Relaxed structures: Al0.5625Ga0.4375As0.9375P0.0625/Al0.1875Ga0.8125As on GaAs(001)

Each layer is strained to the substrate's lattice, and an alloy is one quasirandom cell.

A superlattice of the two layers (Al18As47Ga30P), relaxed in r2SCAN:
96
Lattice="7.9917 0 0 0 7.9917 0 0 0 33.8954" pbc="T T T"
Al 0.001 3.997 0.701
Ga 3.992 3.997 0.709
Al 0 7.991 0.696
Ga 3.995 7.991 0.704
As 1.994 0.004 2.114
As 5.998 0.001 2.112
As 1.994 3.991 2.133
As 5.996 3.995 2.117
Al 2.001 1.987 3.547
Al 5.993 1.996 3.527
Ga 2.001 6.003 3.538
Al 5.993 5.996 3.522
As 4.006 5.999 4.948
As 7.982 6.003 4.948
As 4.005 1.992 4.951
As 7.984 1.988 4.95
Al 7.989 3.997 6.346
Al 3.997 3.997 6.351
Ga 4.038 7.989 6.383
Al 7.947 7.99 6.381
As 1.997 0 7.752
P 5.994 0.001 7.753
As 1.998 3.996 7.754
As 5.993 3.997 7.756
Al 5.994 1.954 9.124
Ga 5.992 6.04 9.127
Ga 2.001 1.995 9.169
Ga 1.999 5.997 9.166
As 4.008 1.99 10.562
As 7.98 1.989 10.561
As 4.005 6.003 10.563
As 7.982 6.003 10.562
Al 0 0 11.979
Ga 3.994 0 11.986
Ga 4.002 3.996 11.971
Al 7.983 3.996 11.963
As 1.994 0.002 13.398
As 5.997 0.001 13.399
As 1.994 3.994 13.379
As 5.996 3.995 13.394
Al 2.001 2.002 14.808
Al 5.992 2 14.808
Ga 2.001 5.99 14.806
Al 5.992 5.992 14.803
As 0.001 1.997 16.22
As 3.996 1.998 16.222
As 3.998 5.993 16.223
As 7.989 5.995 16.221
Al 0.002 0.001 17.635
Ga 3.994 0 17.64
Ga 0.002 3.996 17.637
Ga 3.994 3.996 17.639
As 5.996 7.99 19.049
As 1.997 0 19.051
As 1.999 3.996 19.053
As 5.993 3.997 19.052
Ga 2 1.997 20.465
Ga 5.992 1.997 20.463
Ga 2.001 5.994 20.465
Ga 5.992 5.994 20.465
As 0 1.998 21.879
As 3.996 1.999 21.881
As 0 5.994 21.879
As 3.996 5.993 21.881
Al 0 0 23.286
Ga 3.996 0 23.296
Al 0 3.996 23.286
Ga 3.996 3.996 23.296
As 1.995 0 24.704
As 5.997 0 24.704
As 1.996 3.996 24.703
As 5.996 3.996 24.703
Ga 2.001 1.999 26.12
Ga 5.991 1.999 26.12
Ga 2.001 5.992 26.12
Ga 5.991 5.992 26.12
As 0 1.996 27.533
As 3.996 1.998 27.535
As 0 5.996 27.533
As 3.996 5.994 27.535
Al 0 0 28.945
Ga 3.996 0 28.95
Ga 0 3.996 28.943
Ga 3.996 3.996 28.946
As 1.997 0 30.358
As 5.995 0 30.359
As 1.999 3.996 30.357
As 5.993 3.996 30.359
Ga 2 1.999 31.77
Ga 5.993 1.999 31.774
Ga 2 5.993 31.771
Ga 5.992 5.993 31.773
As 0.003 2 33.188
As 3.994 2.001 33.188
As 0.001 5.992 33.186
As 3.995 5.991 33.187
